Relaxed structures from a DFT study of these cases:
- tetrakis(dimethylamido)hafnium adsorbed on a full inhibitor layer of trimethoxy(propyl)silane (bound by Si(nPr)(OMe)3 + H* → SiC5H13O2* + CH4O; 2.0 per nm²) on amorphous WO3 with 4.1 OH per nm² (a model of tungsten's native oxide)
- the reaction O-H* + Hf(NMe2)4 → O-Hf(NMe2)3* + HNMe2 (Hf(NMe2)4 = tetrakis(dimethylamido)hafnium) at a full inhibitor layer of trimethoxy(propyl)silane (bound by Si(nPr)(OMe)3 + H* → SiC5H13O2* + CH4O; 2.0 per nm²) on amorphous WO3 with 4.1 OH per nm² (a model of tungsten's native oxide)
- the reaction O-[C5H13O2Si]* + Hf(NMe2)4 → O-Hf(NMe2)3* + [C5H13O2Si]NMe2 (Hf(NMe2)4 = tetrakis(dimethylamido)hafnium) at a full inhibitor layer of trimethoxy(propyl)silane (bound by Si(nPr)(OMe)3 + H* → SiC5H13O2* + CH4O; 2.0 per nm²) on amorphous WO3 with 4.1 OH per nm² (a model of tungsten's native oxide)
- tetrakis(dimethylamido)hafnium adsorbed on a full inhibitor layer of trimethoxy(propyl)silane (bound by Si(nPr)(OMe)3 + H* → SiC5H13O2* + CH4O; 2.0 per nm²), less one molecule per cell, on amorphous WO3 with 4.1 OH per nm² (a model of tungsten's native oxide)
- the reaction O-H* + Hf(NMe2)4 → O-Hf(NMe2)3* + HNMe2 (Hf(NMe2)4 = tetrakis(dimethylamido)hafnium) at a full inhibitor layer of trimethoxy(propyl)silane (bound by Si(nPr)(OMe)3 + H* → SiC5H13O2* + CH4O; 2.0 per nm²), less one molecule per cell, on amorphous WO3 with 4.1 OH per nm² (a model of tungsten's native oxide)
- the reaction O-[C5H13O2Si]* + Hf(NMe2)4 → O-Hf(NMe2)3* + [C5H13O2Si]NMe2 (Hf(NMe2)4 = tetrakis(dimethylamido)hafnium) at a full inhibitor layer of trimethoxy(propyl)silane (bound by Si(nPr)(OMe)3 + H* → SiC5H13O2* + CH4O; 2.0 per nm²), less one molecule per cell, on amorphous WO3 with 4.1 OH per nm² (a model of tungsten's native oxide)
- the reaction Hf(NMe2)4 → HfC8H24N4(H2)* (in which the surface's O-H bond parts, with what it took from the surface in brackets; Hf(NMe2)4 = tetrakis(dimethylamido)hafnium) at a full inhibitor layer of trimethoxy(propyl)silane (bound by Si(nPr)(OMe)3 + H* → SiC5H13O2* + CH4O; 2.0 per nm²), less one molecule per cell, on amorphous WO3 with 4.1 OH per nm² (a model of tungsten's native oxide)

They can include metastable forms and reference structures, such as a clean host or a free molecule. Learned potentials proposed many of the starting structures, and made any amorphous part.

A slab (C11H35HfN3O77SiW24), relaxed in r2SCAN+rVV10 with the first 41 atoms held:
152
Lattice="13 0 0 -6.5 11.2583 0 0 0 32.5" pbc="T T F"
O 9.265 6.312 6
O 4.03 7.802 6.834
O 5.083 1.396 6.901
O 6.802 7.093 6.996
W 8.525 6.497 7.505
O 9.619 2.319 7.848
W 5.19 7.299 7.954
O -4.59 11.031 8.09
O 8.461 4.839 8.161
O -3.351 7.589 8.39
W 5.209 1.922 8.495
O -0.436 8.037 8.541
O 4.078 3.421 8.591
O 6.772 2.964 8.651
O 0 2.267 8.779
O 4.562 5.848 8.786
O 1.914 5.646 9.039
W 8.707 3.062 9.056
O 5.324 8.605 9.173
O 6.236 0.538 9.312
O -2.498 9.727 9.434
O 3.776 1.086 9.534
O 7.17 6.813 9.628
W -1.751 8.041 9.59
W 3.143 4.679 9.686
W -3.952 10.958 9.659
O -5.116 9.355 10.006
O -2.032 6.262 10.066
O 8.383 1.628 10.191
O 9.856 3.882 10.182
O 2.038 3.284 10.321
W 0.402 2.379 10.408
O 1.269 0.734 10.642
W 6.707 8.163 10.662
O -0.513 4.042 10.75
W 7.045 0.512 11.014
O 11.819 1.503 11.228
O 2.555 7.682 11.188
O 1.342 10.29 11.179
O 3.686 5.254 11.291
O -0.996 8.367 11.286
O 5.678 9.82 11.323
W -1.933 4.949 11.426
O 5.247 7.298 11.631
O 5.361 0.15 11.722
O -3.505 10.355 11.762
O 9.237 5.721 11.96
O 7.709 7.836 12.203
W 5.1 11.234 12.204
O -1.008 6.098 12.429
W 3.572 7.05 12.377
O 7.289 1.596 12.536
O 3.216 1.665 12.535
O 3.446 10.996 12.715
O 0.59 2.646 12.785
O 10.591 3.736 12.783
W 3.877 0.148 12.902
W -0.69 8.205 13.169
W 8.821 6.786 13.335
O -2.716 7.755 13.253
O 1.038 8.781 13.299
O 2.286 6.072 13.533
O 3.6 8.466 13.568
O -1.356 9.705 13.732
O 6.07 11.25 13.667
O 7.275 5.824 14.042
O 4.586 5.86 14.051
O 5.224 0.945 14.212
O 2.584 3.539 14.334
O 6.075 3.508 14.252
W 6.738 1.881 14.398
W 2.371 9.796 14.415
O 7.92 0.02 14.472
W 0.751 3.134 14.455
O 9.737 5.501 14.519
O -3.755 10.888 14.467
O 8.648 2.956 14.561
O -0.732 4.18 14.629
W 10.245 3.703 14.67
O -0.565 7.203 14.746
O 10.994 1.881 14.84
H -0.754 6.249 14.775
O 8.263 8.13 14.84
W 2.98 5.261 15.088
W 6.014 5.467 15.298
O 3.96 10.517 15.323
O 0.505 1.691 15.476
W -4.639 9.754 15.566
W 11.803 0.453 15.703
O 1.824 8.988 15.837
O 1.314 4.54 15.972
H 7.728 3.868 16.137
O 4.383 4.596 16.083
H 2.231 7.562 16.129
O 6.712 10.379 16.054
O 6.922 1.81 16.183
O 2.724 6.687 16.199
O 6.016 6.894 16.223
H 0.591 5.037 16.446
H 3.954 0.578 16.505
O 10.418 3.965 16.53
O 7.066 4.41 16.603
H 3.864 2.317 16.805
O -3.713 9.586 16.982
O -0.701 5.664 17.234
O 11.509 0.85 17.327
C 3.863 1.331 17.294
H -0.423 7.72 17.322
H 8.658 6.074 17.495
H -3.051 7.245 17.509
Si -2.155 5.013 17.731
H 2.876 1.217 17.772
C -0.217 6.835 17.925
H 8.43 0.804 17.999
Hf 6.255 2.738 18.035
C -3.412 6.338 18.01
H 0.86 6.73 18.062
H -1.377 10.385 18.194
N 4.945 1.229 18.254
H -0.527 2.761 18.457
H 5.193 6.308 18.609
H 3.195 4.863 18.72
H 6.787 5.58 18.838
H 9.713 1.589 18.925
H -0.686 6.936 18.906
C -1.503 11.207 18.915
C 8.673 1.247 18.969
N 5.193 4.215 18.967
O -1.905 4.196 19.109
H 7.483 7.778 19.081
C 5.747 5.539 19.167
N 7.772 2.347 19.282
H 3.394 3.178 19.263
C -0.764 3.367 19.333
H -4.085 8.771 19.309
C 3.798 4.187 19.35
C -3.708 6.646 19.488
H -2.432 11.003 19.469
H 0.101 3.982 19.598
H -0.671 11.184 19.621
H 8.611 0.453 19.727
C 8.405 7.873 19.66
H 8.824 5.771 19.947
H -2.774 6.794 20.039
H -0.995 2.698 20.161
H 5.727 5.825 20.231
H 3.666 4.515 20.392
C 8.082 2.945 20.566
H 9.105 3.341 20.578
H 8.134 8.019 20.708
H 7.387 3.757 20.784
H 8 2.203 21.374

A molecule (C7H19NO2Si), relaxed in r2SCAN+rVV10:
30
C7H19NO2Si
Si -0.327 -0.474 -0.233
C 2.262 1.774 -0.364
C 2.276 0.428 -1.08
C 0.889 -0.013 -1.566
H 3.268 2.079 -0.073
H 1.851 2.552 -1.013
H 1.647 1.739 0.537
H 2.96 0.485 -1.932
H 2.691 -0.332 -0.409
H 0.449 0.772 -2.194
H 0.979 -0.885 -2.225
C 0.806 -2.833 0.288
O 0.305 -1.602 0.781
H 0.078 -3.332 -0.359
H 1.731 -2.686 -0.279
H 1.02 -3.48 1.139
C -2.791 -1.492 -0.451
O -1.596 -1.073 -1.09
H -2.607 -2.338 0.219
H -3.232 -0.68 0.135
H -3.498 -1.8 -1.221
C -1.494 1.939 0.26
N -0.849 0.767 0.813
C -0.513 0.899 2.213
H -2.423 2.168 0.798
H -0.849 2.828 0.317
H -1.752 1.777 -0.789
H 0.155 1.755 2.392
H -0.021 -0.003 2.569
H -1.416 1.061 2.816
